Relaxed surfaces of Sc3MoO6 (R-3)

Miller indices refer to the conventional cell with roughly a = 9.0 Å, c = 10.6 Å. A slab's termination, or an adsorbate's site, needn't be the most stable one. Unless it was free, the lattice is the bulk crystal's, which may come from another functional.

A (11-23) slab (24 Mo, 144 O and 72 Sc atoms), relaxed in r2SCAN+rVV10+U with the first 90 atoms held:
240
Lattice="12.4231 0 0 -6.0565 14.0267 0 0 0 31.7194" pbc="T T F"
O 3.872 4.859 12.775
O 10.083 4.859 12.775
O -0.821 7.679 12.946
O 5.39 7.679 12.946
Mo -2.796 6.908 13.112
Mo 3.416 6.908 13.112
O 1.442 6.137 13.277
O 7.653 6.137 13.277
O -3.251 8.957 13.448
O 2.96 8.957 13.448
O 0.92 0.816 13.757
O 7.131 0.816 13.757
O 0.547 10.799 13.787
O 6.759 10.799 13.787
O -3.308 12.954 13.899
O 2.904 12.954 13.899
O 2.287 3.137 13.982
O 8.499 3.137 13.982
Sc -1.176 9.563 13.963
Sc 5.036 9.563 13.963
Sc 2.975 1.128 14.119
Sc 9.187 1.128 14.119
Sc -5.438 12.834 14.296
Sc 0.774 12.834 14.296
Mo 0.31 2.679 14.486
Mo 6.522 2.679 14.486
Sc 0.002 6.55 14.675
Sc 6.213 6.55 14.675
Sc 3.857 4.229 14.852
Sc 10.068 4.229 14.852
O 4.545 2.221 14.99
O 10.756 2.221 14.99
Sc 1.951 9.821 15.008
Sc 8.163 9.821 15.008
O -2.128 6.43 15.073
O 4.083 6.43 15.073
O -0.299 4.541 15.214
O 5.912 4.541 15.214
O 0.228 8.585 15.184
O 6.44 8.585 15.184
O -2.185 10.427 15.523
O 4.027 10.427 15.523
O -0.666 13.247 15.694
O 5.545 13.247 15.694
Mo -2.641 12.476 15.86
Mo 3.571 12.476 15.86
O -4.615 11.705 16.025
O 1.597 11.705 16.025
O 2.96 0.499 16.196
O 9.172 0.499 16.196
O 0.547 2.34 16.536
O 6.759 2.34 16.536
O 1.075 6.384 16.505
O 7.286 6.384 16.505
O 2.904 4.496 16.647
O 9.115 4.496 16.647
Sc 5.036 1.104 16.712
Sc 11.247 1.104 16.712
O 2.442 8.705 16.73
O 8.654 8.705 16.73
Sc 3.13 6.696 16.867
Sc 9.342 6.696 16.867
Sc 0.774 4.376 17.044
Sc 6.985 4.376 17.044
Mo 0.465 8.247 17.234
Mo 6.677 8.247 17.234
Sc 0.157 12.118 17.423
Sc 6.368 12.118 17.423
Sc -2.2 9.798 17.6
Sc 4.012 9.798 17.6
O -1.512 7.789 17.738
O 4.7 7.789 17.738
Sc 1.951 1.363 17.756
Sc 8.163 1.363 17.756
O -1.973 11.998 17.821
O 4.238 11.998 17.821
O 0.228 0.127 17.932
O 6.44 0.127 17.932
O -0.144 10.11 17.963
O 6.067 10.11 17.963
O 4.027 1.969 18.272
O 10.238 1.969 18.272
O -0.666 4.789 18.442
O 5.545 4.789 18.442
Mo 3.571 4.018 18.608
Mo 9.783 4.018 18.608
O 1.597 3.247 18.773
O 7.808 3.247 18.773
O 3.115 6.067 18.944
O 9.327 6.067 18.944
O -1.223 10.539 7.722
O 7.366 9.319 7.878
Mo -3.331 10.191 7.923
O -3.299 12.154 7.901
O 3.134 12.194 8.034
O 0.286 13.798 8.209
O 7.001 3.616 8.322
O -5.904 13.887 8.259
O 0.778 3.694 8.35
O 2.649 1.913 8.516
O 8.878 1.852 8.538
O 8.436 5.92 8.485
O 2.23 6.003 8.508
Sc -1.226 12.51 8.465
Sc 4.89 12.719 8.627
Sc 8.987 3.868 8.732
Sc 6.812 1.613 8.849
Sc 2.771 3.931 8.763
Sc 0.606 1.7 8.877
Mo 6.48 5.466 8.943
Mo 0.265 5.552 8.923
Sc -0.472 9.53 9.235
Sc 6.015 9.345 9.28
O -1.735 5.012 9.399
O 4.474 4.996 9.415
Sc 1.869 12.732 9.363
Sc -4.446 12.812 9.425
Sc -2.592 6.936 9.464
Sc 3.685 7.035 9.474
O -2.513 9.13 9.52
O 3.934 9.114 9.538
O -0.489 7.459 9.57
O 6.209 11.475 9.595
O 5.802 7.327 9.691
O 0.094 11.51 9.682
O -2.295 13.333 10.064
O 5.284 2.089 10.226
O 11.481 2.125 10.248
O 3.97 13.436 10.208
Mo 3.315 1.342 10.392
O 7.536 0.565 10.541
Mo 9.498 1.39 10.459
O 1.326 0.584 10.556
O 9.029 3.458 10.741
O 2.818 3.412 10.757
O 0.391 5.292 10.945
O 0.909 9.269 10.937
O 6.618 5.211 10.966
O 7.085 9.239 11.062
Sc -1.296 3.996 11.192
Sc 4.904 3.959 11.196
O 2.716 7.333 11.179
O 8.926 7.316 11.185
O -3.934 11.581 11.158
O 2.33 11.59 11.165
Sc 3.001 9.588 11.261
Sc -3.298 9.583 11.404
Sc 6.796 7.224 11.546
Sc 0.597 7.305 11.501
Mo 0.364 11.143 11.715
Mo 6.514 11.152 11.705
Sc -0.153 0.99 11.943
Sc 6.075 0.967 11.925
Sc -2.342 12.685 12.078
Sc 3.86 12.67 12.13
O -1.646 10.629 12.151
O 4.557 10.658 12.215
Sc 1.805 4.284 12.292
Sc 8.013 4.262 12.294
O 3.967 0.84 12.368
O 10.199 0.885 12.414
O 6.3 3.032 12.444
O 0.097 3.067 12.443
O -0.286 12.978 12.464
O 5.936 12.993 12.462
O 0.687 7.893 19.276
O 6.89 7.858 19.277
O -3.211 10.04 19.306
O -5.005 11.959 19.258
O 1.216 11.975 19.256
Sc 5.182 6.641 19.427
Sc -1.026 6.663 19.425
O 3.02 10.085 19.351
O 2.43 0.267 19.504
O 8.633 0.296 19.567
Sc -2.929 12.282 19.589
Sc 3.273 12.267 19.641
Sc 7.14 9.936 19.776
Sc 0.912 9.959 19.794
Mo -5.583 13.801 20.014
Mo 0.567 13.81 20.005
Sc 6.391 3.621 20.218
Sc 0.191 3.701 20.173
Sc 10.285 1.343 20.315
Sc 3.986 1.338 20.458
O 4.272 3.593 20.539
O 10.484 3.609 20.534
Sc 8.283 6.93 20.527
Sc 2.083 6.967 20.523
O -1.399 13.363 20.554
O 4.863 13.37 20.562
O -0.097 1.688 20.657
O 6.079 1.657 20.783
O 6.596 5.634 20.775
O 0.368 5.715 20.754
O -2.042 7.469 20.978
O 4.17 7.515 20.962
O 5.66 10.342 21.163
O -0.55 10.36 21.178
Mo -2.513 9.537 21.262
Mo 3.67 9.584 21.328
O 1.702 8.836 21.493
O 7.927 8.801 21.471
O -3.039 11.517 21.512
O 3.224 11.62 21.656
O 1.186 3.599 22.029
O 0.836 13.441 22.037
O 7.478 3.467 22.15
O -5.277 13.476 22.125
O 3.054 1.812 22.181
O 9.501 1.793 22.2
Sc 3.303 3.891 22.244
Sc 9.58 3.988 22.255
O 2.514 5.93 22.304
O 8.722 5.914 22.32
Sc 5.377 12.141 22.294
Sc 0.974 1.58 22.439
Sc -0.939 12.22 22.356
Sc 7.459 1.396 22.484
Mo 6.722 5.374 22.797
Mo 0.507 5.46 22.776
Sc 6.381 9.226 22.843
Sc 0.175 9.313 22.87
Sc 4.216 6.994 22.956
Sc -1.999 7.057 22.987
Sc -3.959 12.233 23.094
O 4.757 4.922 23.211
O -1.448 5.004 23.234
O 4.338 9.012 23.203
O -1.891 9.072 23.182
Sc 2.156 12.443 23.254
O 6.21 7.232 23.371
O -0.014 7.31 23.398
O 6.833 11.065 23.461
O 0.644 11.154 23.51
O -2.203 12.759 23.686
Mo 10.314 0.74 23.804
O -0.38 1.607 23.839
O 4.229 12.803 23.816
O 8.207 0.387 23.998

A (21-31) slab (24 Mo, 144 O and 72 Sc atoms), relaxed in r2SCAN+rVV10+U with the first 82 atoms held:
240
Lattice="12.4231 0 0 5.7463 13.7422 0 0 0 31.73" pbc="T T F"
Mo 5.746 10.864 13.06
Mo 11.958 10.864 13.06
O 5.983 8.81 13.367
O 12.195 8.81 13.367
O 9.981 10.354 13.51
O 16.192 10.354 13.51
O 4.925 1.4 13.694
O 11.137 1.4 13.694
O 3.251 7.068 13.712
O 9.463 7.068 13.712
O 2.283 3.192 14.015
O 8.495 3.192 14.015
O 5.292 4.624 13.991
O 11.503 4.624 13.991
Sc 6.365 2.792 14.129
Sc 12.577 2.792 14.129
Sc 3.237 4.982 14.309
Sc 9.448 4.982 14.309
Sc 7.387 7.574 14.325
Sc 13.599 7.574 14.325
Mo 2.951 1.223 14.463
Mo 9.162 1.223 14.463
Sc 4.26 8.615 14.6
Sc 10.472 8.615 14.6
Sc 8.411 11.207 14.616
Sc 14.623 11.207 14.616
Sc 11.494 13.397 14.796
Sc 17.706 13.397 14.796
O 6.356 11.565 14.934
O 12.567 11.565 14.934
O 9.364 12.997 14.911
O 15.576 12.997 14.911
O 0.976 1.046 15.231
O 7.188 1.046 15.231
O 8.396 9.121 15.213
O 14.608 9.121 15.213
O 7.879 5.835 15.415
O 14.09 5.835 15.415
O 5.664 7.379 15.558
O 11.876 7.379 15.558
Mo 5.901 5.324 15.865
Mo 12.113 5.324 15.865
O 6.138 3.27 16.172
O 12.35 3.27 16.172
O 3.924 4.814 16.315
O 10.136 4.814 16.315
O 3.406 1.528 16.517
O 9.618 1.528 16.517
O 4.615 9.603 16.499
O 10.827 9.603 16.499
O 8.185 11.394 16.82
O 14.396 11.394 16.82
O 11.193 12.827 16.796
O 17.405 12.827 16.796
Sc 6.055 10.995 16.934
Sc 12.266 10.995 16.934
Sc 1.331 2.034 17.13
Sc 7.542 2.034 17.13
Sc 9.138 13.184 17.114
Sc 15.35 13.184 17.114
Mo 8.852 9.426 17.268
Mo 15.064 9.426 17.268
Sc 4.416 3.075 17.405
Sc 10.627 3.075 17.405
Sc 8.566 5.667 17.421
Sc 14.778 5.667 17.421
Sc 5.438 7.857 17.601
Sc 11.649 7.857 17.601
O 6.511 6.025 17.739
O 12.723 6.025 17.739
O 3.308 7.457 17.716
O 9.519 7.457 17.716
O 2.34 3.581 18.018
O 8.552 3.581 18.018
O 6.878 9.248 18.036
O 13.089 9.248 18.036
O 1.822 0.295 18.22
O 8.034 0.295 18.22
O 5.819 1.839 18.363
O 12.031 1.839 18.363
Mo 11.803 13.527 18.67
Mo 18.014 13.527 18.67
Mo 5.76 7.909 7.352
O 12.536 5.782 7.599
O 6.148 6.063 7.666
O 3.954 7.786 7.945
O 9.827 7.601 8.058
O 3.313 4.32 8.158
O 9.469 4.472 8.228
O 10.942 12.418 8.208
O 17.149 12.478 8.226
O 2.342 0.566 8.322
O 8.567 0.602 8.376
O 5.358 1.796 8.376
O 11.549 1.864 8.388
O 6.659 9.31 8.41
Sc 6.503 0.147 8.634
Sc 0.29 0.225 8.635
Sc 10.877 5.969 8.558
Sc 3.387 2.315 8.727
Sc 9.586 2.419 8.742
Sc 13.794 4.954 8.757
Sc 7.607 5.085 8.857
Sc 4.355 5.819 8.918
Mo 8.983 12.461 8.888
Mo 15.168 12.48 8.895
Sc 8.624 8.598 9.066
Sc 14.761 8.585 9.113
O 12.825 9.044 9.201
Sc 5.478 10.848 9.22
O 15.743 10.416 9.307
Sc 11.682 10.717 9.251
O 9.539 10.441 9.353
O 14.793 6.509 9.615
O 13.182 12.134 9.654
O 6.966 12.165 9.666
O 1.763 3.095 9.825
O 7.967 3.213 9.839
O 5.74 4.682 9.927
O 7.869 6.745 9.863
O 12.035 4.77 9.983
Mo 6.01 2.647 10.202
Mo 12.204 2.705 10.228
O 6.291 0.605 10.615
O 12.489 0.645 10.619
O 4.045 2.15 10.716
O 10.232 2.191 10.726
O 4.788 6.928 10.882
O 10.931 7.018 10.898
O 15.546 12.618 10.893
O 9.299 12.654 10.897
O 5.234 10.104 11.123
O 14.596 8.746 11.193
O 8.26 8.84 11.233
O 11.361 10.183 11.184
Sc 12.398 8.332 11.267
Sc 6.239 8.213 11.408
Sc 15.527 10.538 11.492
Sc 9.282 10.575 11.507
Sc 7.217 13.138 11.545
Sc 13.437 13.108 11.539
Mo 8.957 6.815 11.657
Mo 15.236 6.766 11.659
Sc 4.569 0.455 11.824
Sc 10.769 0.468 11.821
Sc 2.455 3.009 11.8
Sc 8.673 3.039 11.813
Sc 11.75 5.246 11.948
Sc 5.561 5.161 11.974
O 6.614 3.337 12.114
O 12.837 3.36 12.125
O 3.444 4.793 12.104
O 9.604 4.845 12.112
O 2.486 0.923 12.425
O 8.703 0.91 12.417
O 13.245 6.614 12.39
O 7.006 6.564 12.506
O 7.724 11.415 12.631
O 13.949 11.367 12.603
O 5.475 12.907 12.755
O 11.707 12.913 12.76
O 5.863 11.484 18.975
O 12.054 11.478 18.969
O 9.812 13.024 19.127
O 16.037 12.975 19.099
O 11.009 4.085 19.224
O 4.77 4.035 19.339
O 9.311 9.738 19.313
O 15.527 9.725 19.305
O 8.41 5.804 19.618
O 14.57 5.856 19.625
O 5.177 7.289 19.605
O 11.4 7.312 19.616
Sc 6.264 5.403 19.782
Sc 12.453 5.488 19.756
Sc 9.341 7.61 19.918
Sc 15.559 7.64 19.931
Sc 7.245 10.18 19.91
Sc 13.445 10.193 19.906
Mo 9.058 3.835 20.073
Mo 2.779 3.884 20.071
Sc 2.487 0.111 20.237
Sc 8.732 0.073 20.223
Sc 10.323 11.283 20.191
Sc 16.543 11.253 20.184
Sc 11.775 2.436 20.322
O 6.653 0.466 20.546
O 9.753 1.809 20.496
O 3.418 1.904 20.537
Sc 5.617 2.316 20.463
O 0.357 0.546 20.607
O 7.084 3.63 20.831
O 13.227 3.721 20.848
O 14.461 11.736 20.834
O 8.215 11.772 20.837
O 7.783 8.457 21.004
O 13.97 8.499 21.014
O 5.525 10.003 21.111
O 11.722 10.044 21.115
Mo 5.81 7.944 21.502
Mo 12.004 8.002 21.528
O 5.98 5.879 21.747
O 12.275 5.967 21.802
O 10.147 3.904 21.867
O 10.048 7.434 21.891
O 3.829 7.553 21.905
O 3.221 4.139 22.115
O 16.796 12.226 22.064
O 10.579 12.258 22.076
O 2.271 0.233 22.423
O 8.475 0.209 22.376
O 5.189 1.605 22.528
Sc 5.86 13.542 22.509
Sc 12.079 13.673 22.479
Sc 3.253 2.064 22.617
Sc 9.391 2.051 22.664
Sc 13.659 4.83 22.812
Mo 8.594 11.913 22.836
Mo 14.78 11.933 22.843
Sc 10.408 5.563 22.873
Sc 4.221 5.695 22.973
Sc 8.428 8.23 22.989
Sc 14.627 8.334 23.003
Sc 5.301 10.422 23.095
Sc 11.511 10.501 23.096
Sc 7.137 4.681 23.172
O 11.355 1.337 23.321
O 6.465 8.784 23.343
O 12.656 8.852 23.355
O 9.447 10.048 23.353
O 15.671 10.083 23.407
O 8.546 6.176 23.502
O 6.612 11.912 23.503
O 12.819 11.971 23.52
O 14.701 6.329 23.572
O 8.188 3.048 23.672
O 1.639 2.862 23.787
O 11.867 4.586 24.064
O 5.478 4.868 24.131
Mo 12.255 2.739 24.376

A (11-23) slab (16 Mo, 96 O and 48 Sc atoms), relaxed in r2SCAN+rVV10+U:
160
Lattice="12.4231 0 0 -6.0565 14.0267 0 0 0 26.2231" pbc="T T F"
O -1.24 10.54 7.699
O 7.37 9.291 7.848
Mo -3.342 10.192 7.901
O -3.302 12.159 7.882
O 3.13 12.213 8.002
O 0.28 13.817 8.21
O 7.004 3.606 8.344
O -5.905 13.915 8.252
O 0.78 3.688 8.363
Sc -1.233 12.52 8.447
O 8.435 5.904 8.493
O 2.227 5.985 8.512
O 2.657 1.918 8.553
O 8.882 1.855 8.569
Sc 4.886 12.74 8.594
Sc 2.773 3.928 8.803
Sc 8.991 3.866 8.778
Sc 6.811 1.619 8.88
Sc 0.603 1.712 8.902
Mo 0.262 5.538 8.94
Mo 6.482 5.451 8.962
Sc 6.009 9.332 9.239
Sc -0.488 9.524 9.206
Sc 1.868 12.748 9.335
O -1.736 5.006 9.438
O 4.476 4.985 9.444
Sc -4.445 12.829 9.398
Sc -2.594 6.929 9.462
Sc 3.686 7.017 9.462
O -2.525 9.116 9.493
O 3.925 9.091 9.488
O 6.205 11.473 9.522
O -0.495 7.45 9.562
O 0.09 11.511 9.64
O 5.802 7.315 9.691
O -2.295 13.354 10.047
O 3.962 13.454 10.178
O 5.297 2.107 10.276
O 11.488 2.144 10.284
Mo 3.32 1.354 10.429
Mo 9.502 1.4 10.488
O 1.332 0.591 10.567
O 7.537 0.573 10.565
O 2.82 3.42 10.811
O 9.027 3.465 10.799
O 0.897 9.266 10.894
O 6.629 5.194 10.989
O 0.399 5.284 10.966
O 7.073 9.236 11.021
O -3.936 11.58 11.101
O 2.321 11.586 11.106
Sc 4.921 3.96 11.237
O 2.709 7.319 11.162
O 8.929 7.298 11.186
Sc 2.982 9.592 11.195
Sc -1.298 4.008 11.252
Sc -3.318 9.577 11.374
Sc 6.811 7.216 11.531
Sc 0.597 7.302 11.485
Mo 6.507 11.166 11.631
Mo 0.356 11.143 11.666
Sc -0.141 1.006 11.963
Sc 6.08 0.979 11.965
Sc -2.352 12.689 12.049
O -1.655 10.621 12.102
O 4.548 10.658 12.138
Sc 3.851 12.674 12.085
O 3.981 0.865 12.41
O 10.218 0.897 12.435
Sc 1.801 4.28 12.35
Sc 8.023 4.256 12.373
O -0.292 12.973 12.439
O 5.934 13 12.42
O 6.29 3.04 12.549
O 0.106 3.082 12.498
O 3.903 4.867 12.822
O 10.11 4.85 12.859
O -0.81 7.667 12.928
O 5.397 7.673 12.935
Mo -2.787 6.89 13.124
Mo 3.407 6.925 13.099
O 1.43 6.147 13.293
O 7.646 6.142 13.286
O -3.282 8.949 13.4
O 2.934 8.966 13.363
O 0.515 10.733 13.725
O 6.754 10.775 13.674
O 0.913 0.842 13.784
O 7.11 0.815 13.803
Sc 5.022 9.559 13.849
O -3.359 12.949 13.812
O 2.826 12.918 13.788
Sc -1.18 9.535 13.871
Sc 9.193 1.141 14.138
O 2.276 3.194 14.118
O 8.496 3.158 14.084
Sc 2.973 1.125 14.173
Sc -5.459 12.836 14.258
Sc 0.762 12.809 14.26
Mo 6.537 2.65 14.592
Mo 0.266 2.673 14.557
Sc 0.024 6.513 14.737
Sc 6.233 6.598 14.691
Sc 3.94 4.237 14.848
Sc 10.063 4.223 15.027
O 4.116 6.516 15.036
Sc 1.919 9.807 14.97
Sc 8.123 9.855 14.985
O 4.556 2.234 15.12
O 10.724 2.229 15.116
O -2.088 6.495 15.06
O 5.972 4.579 15.2
O 6.415 8.621 15.233
O -0.275 4.549 15.328
O 0.221 8.531 15.256
O -2.198 10.395 15.41
O 4.017 10.351 15.423
Mo 3.541 12.415 15.735
O -0.712 13.225 15.655
O 5.506 13.241 15.657
Mo -2.7 12.461 15.794
O -4.676 11.708 15.947
O 1.555 11.671 15.938
O 9.082 0.362 16.044
O 2.916 0.46 16.175
O 7.243 6.5 16.531
O 0.531 2.303 16.582
O 6.841 2.34 16.701
O 3.146 4.696 16.729
O 9.121 4.724 16.735
O 1.116 6.365 16.661
Sc 5.067 0.986 16.824
Sc 9.359 6.797 16.76
Sc 3.216 6.885 16.76
O 2.358 8.808 16.783
O 8.568 8.829 16.778
Sc 11.176 1.066 16.887
Sc 1.109 4.291 17.016
Sc 7.037 4.483 16.982
Mo 0.359 8.277 17.282
Mo 6.563 8.364 17.26
Sc 0.018 12.102 17.32
Sc 6.233 12.195 17.343
Sc -2.152 9.886 17.419
Sc 4.054 9.948 17.444
Sc 8.159 1.074 17.629
O -1.606 7.829 17.711
O 4.609 7.91 17.729
O -2.036 11.896 17.669
O 4.163 11.958 17.653
Sc 1.853 1.296 17.775
O -0.159 10.127 17.861
O 6.041 10.208 17.878
O 0.469 13.926 17.971
O -5.715 14.024 18.011
O 9.915 1.601 18.221
O 3.923 1.66 18.337
Mo 3.959 3.628 18.328
O 5.673 4.525 18.37
O 1.857 3.276 18.525

A (21-31) slab (16 Mo, 96 O and 48 Sc atoms), relaxed in r2SCAN+rVV10+U:
160
Lattice="12.4231 0 0 5.7463 13.7422 0 0 0 26.12" pbc="T T F"
Mo 5.777 7.903 7.341
O 12.548 5.791 7.608
O 6.157 6.055 7.657
O 3.973 7.793 7.946
O 9.817 7.585 8.049
O 3.319 4.317 8.153
O 9.48 4.474 8.24
O 10.951 12.429 8.214
O 17.154 12.479 8.222
O 2.347 0.56 8.321
O 8.578 0.61 8.381
O 5.366 1.799 8.376
O 11.558 1.861 8.399
O 6.676 9.314 8.385
Sc 0.295 0.22 8.647
Sc 6.515 0.156 8.633
Sc 10.888 5.971 8.569
Sc 3.389 2.313 8.722
Sc 9.6 2.421 8.756
Sc 13.801 4.948 8.759
Sc 7.616 5.087 8.856
Sc 4.366 5.815 8.911
Mo 8.985 12.458 8.886
Mo 15.181 12.493 8.909
Sc 8.632 8.602 9.056
Sc 14.772 8.588 9.105
O 12.831 9.057 9.2
Sc 5.484 10.842 9.203
O 15.74 10.423 9.301
Sc 11.697 10.738 9.259
O 9.563 10.438 9.353
O 14.806 6.508 9.606
O 13.196 12.145 9.663
O 6.968 12.157 9.666
O 1.77 3.087 9.824
O 7.974 3.214 9.842
O 5.75 4.679 9.921
O 7.851 6.757 9.862
O 12.045 4.754 9.982
Mo 6.018 2.648 10.203
Mo 12.215 2.692 10.244
O 6.296 0.602 10.615
O 12.48 0.627 10.634
O 4.046 2.147 10.705
O 10.243 2.187 10.745
O 4.801 6.916 10.878
O 10.944 7.023 10.869
O 15.544 12.618 10.917
O 9.295 12.652 10.894
O 5.235 10.081 11.091
Sc 12.405 8.346 11.242
O 14.605 8.741 11.183
O 8.282 8.838 11.221
O 11.396 10.229 11.205
Sc 6.263 8.195 11.388
Sc 15.522 10.541 11.488
Sc 9.293 10.577 11.499
Mo 2.83 6.757 11.647
Mo 8.975 6.812 11.639
Sc 7.206 13.13 11.563
Sc 13.442 13.116 11.55
Sc 4.557 0.464 11.794
Sc 2.461 2.995 11.81
Sc 8.68 3.044 11.817
Sc 10.779 0.468 11.867
Sc 11.762 5.225 11.946
Sc 5.576 5.155 11.975
O 6.624 3.344 12.112
O 12.855 3.354 12.137
O 3.462 4.783 12.11
O 9.625 4.846 12.1
O 2.461 0.917 12.432
O 8.701 0.915 12.421
O 13.252 6.61 12.361
O 7.033 6.547 12.5
O 7.731 11.402 12.63
O 13.934 11.381 12.645
O 5.476 12.902 12.798
O 11.701 12.938 12.787
Mo 5.756 10.844 13.013
Mo 11.948 10.885 13.109
O 6.003 8.791 13.335
O 12.227 8.827 13.323
O 9.972 10.327 13.492
O 16.193 10.348 13.477
O 4.925 1.44 13.62
O 3.256 7.071 13.7
O 9.495 7.069 13.688
O 11.129 1.377 13.759
O 2.332 3.141 14.019
O 8.495 3.204 14.01
O 5.334 4.643 14.008
O 11.525 4.633 13.983
Sc 6.381 2.832 14.146
Sc 12.618 2.762 14.174
Sc 3.277 4.942 14.305
Sc 9.496 4.992 14.311
Sc 7.399 7.522 14.328
Sc 13.601 7.518 14.254
Mo 2.983 1.176 14.482
Mo 9.128 1.23 14.474
Sc 4.261 8.612 14.572
Sc 10.496 8.598 14.558
Sc 8.411 11.152 14.623
Sc 14.605 11.188 14.634
Sc 11.44 13.534 14.735
O 6.308 11.501 14.916
O 9.42 12.891 14.899
O 15.522 12.989 14.938
Sc 17.722 13.383 14.88
O 12.468 11.649 15.03
O 1.014 0.964 15.25
O 7.157 1.071 15.242
O 8.408 9.076 15.228
O 14.582 9.111 15.206
O 7.912 5.839 15.416
O 14.138 5.799 15.377
O 5.66 7.384 15.505
O 11.9 7.359 15.487
Mo 5.939 5.338 15.918
Mo 12.165 5.295 15.877
O 12.335 3.232 16.138
O 6.208 3.307 16.199
O 4.107 1.229 16.258
O 3.984 4.771 16.279
O 10.188 4.899 16.296
O 9.574 1.478 16.515
O 4.508 9.584 16.459
O 10.736 9.572 16.455
O 8.14 11.292 16.768
O 14.387 11.306 16.82
Sc 12.22 10.887 16.918
Sc 6.006 10.991 16.862
O 17.296 12.673 16.92
Sc 15.355 13.142 17.017
Sc 9.071 13.128 17.066
Sc 7.591 2.172 17.211
Mo 14.948 9.239 17.213
Mo 8.721 9.274 17.236
Sc 4.341 2.899 17.265
Sc 10.579 3.038 17.362
Sc 2.357 5.565 17.365
Sc 8.568 5.673 17.399
Sc 5.442 7.83 17.489
Sc 11.662 7.765 17.475
Sc 1.069 2.016 17.553
O 12.822 6.124 17.722
O 6.591 6.186 17.745
O 3.379 7.378 17.739
O 11.028 12.415 17.735
O 9.61 7.427 17.797
O 2.477 3.512 17.881
O 12.974 9.248 17.897
O 6.754 9.299 17.904
O 8.638 3.67 17.968
O 2.141 0.402 18.072
O 7.986 0.193 18.176
O 5.8 1.931 18.464
O 11.833 2.195 18.512
Mo 6.181 0.083 18.779

A (11-20) slab (12 Mo, 72 O and 36 Sc atoms), relaxed in r2SCAN+rVV10+U with the first 44 atoms held:
120
Lattice="8.6741 0 0 -0.4442 12.4152 0 0 0 27.9416" pbc="T T F"
O 2.869 5.553 11.598
O 2.647 11.761 11.598
O 7.627 2.614 11.897
O 7.405 8.822 11.897
Sc 5.913 1.543 12.237
Sc 5.691 7.751 12.237
Sc 6.876 4.664 12.313
Sc 6.654 10.872 12.313
O 5.162 3.593 12.653
O 4.94 9.801 12.653
O 1.246 0.655 12.952
O 1.024 6.862 12.952
Sc 0.732 2.693 13.137
Sc 0.51 8.9 13.137
O 2.486 3.709 13.438
O 2.264 9.917 13.438
O 6.822 0.171 13.543
O 6.6 6.378 13.543
O 4.378 1.134 13.714
Sc 2.75 5.85 13.675
O 4.155 7.341 13.714
Sc 2.528 12.058 13.675
O 8.185 4.22 13.907
O 7.963 10.427 13.907
Mo 0 0 14.498
Mo 4.226 3.104 14.498
Mo -0.222 6.208 14.498
Mo 4.004 9.311 14.498
O 0.267 1.988 15.09
O 0.045 8.196 15.09
Sc 5.702 0.358 15.322
O 4.074 5.074 15.283
Sc 5.48 6.565 15.322
O 3.852 11.282 15.283
O 1.63 6.037 15.454
O 1.408 12.244 15.454
O 5.966 2.498 15.559
O 5.744 8.706 15.559
Sc 7.72 3.515 15.86
Sc 7.498 9.722 15.86
O 7.206 5.553 16.045
O 6.984 11.761 16.045
O 3.29 2.614 16.343
O 3.068 8.822 16.343
O 3.415 2.661 7.527
O 3.192 8.869 7.527
Sc 1.743 1.57 7.931
Sc 1.521 7.778 7.931
Sc 2.572 4.456 7.993
Sc 2.349 10.663 7.993
O 0.968 3.464 8.269
O 0.746 9.671 8.269
O 5.727 0.701 8.555
O 5.505 6.908 8.555
Sc 5.124 2.65 8.758
Sc 4.902 8.858 8.758
O 2.519 0.113 9.043
O 6.752 3.829 8.995
O 2.297 6.321 9.043
O 6.529 10.037 8.995
O 0.085 1.082 9.25
O -0.137 7.29 9.25
Sc 7.055 5.849 9.299
Sc 6.833 12.056 9.299
O 3.888 4.219 9.527
O 3.666 10.426 9.526
Mo 4.372 0.003 10.034
Mo 8.512 3.086 9.989
Mo 4.15 6.21 10.034
Mo 8.29 9.293 9.989
O 4.586 1.978 10.663
O 4.364 8.186 10.663
Sc 1.363 0.34 10.884
O 8.423 5.051 10.856
Sc 1.141 6.548 10.884
O 8.201 11.258 10.856
O 5.974 6.045 11.035
O 5.752 12.252 11.035
O 1.607 2.491 11.09
O 1.385 8.699 11.09
Sc 3.366 3.506 11.436
Sc 3.144 9.714 11.436
Sc 1.577 1.533 16.672
Sc 2.567 4.683 16.73
Sc 1.355 7.741 16.672
Sc 2.345 10.891 16.73
O 0.846 3.57 17.128
O 0.624 9.778 17.128
O 5.585 0.672 17.444
O 5.363 6.879 17.444
Sc 5.097 2.685 17.582
Sc 4.875 8.893 17.582
O 6.884 3.646 17.848
O 6.662 9.853 17.848
O 2.601 0.204 17.961
O 2.379 6.412 17.961
O 0.067 1.141 18.132
O -0.155 7.349 18.132
Sc 7.105 5.777 18.193
Sc 6.883 11.985 18.193
O 3.853 4.302 18.297
O 3.631 10.51 18.297
Mo -0.031 3.131 18.923
Mo -0.253 9.338 18.923
Mo 4.435 0.056 19.086
Mo 4.213 6.264 19.086
O 4.426 2.001 19.477
O -0.095 5.075 19.532
O 4.204 8.209 19.477
O -0.317 11.283 19.532
Sc 1.459 0.298 19.638
Sc 1.237 6.505 19.638
O 5.798 5.622 19.762
O 5.575 11.829 19.761
O 1.572 2.388 20.063
Sc 3.182 3.512 20.052
O 1.35 8.596 20.063
Sc 2.96 9.72 20.052
O 2.801 5.455 20.479
O 2.579 11.663 20.479
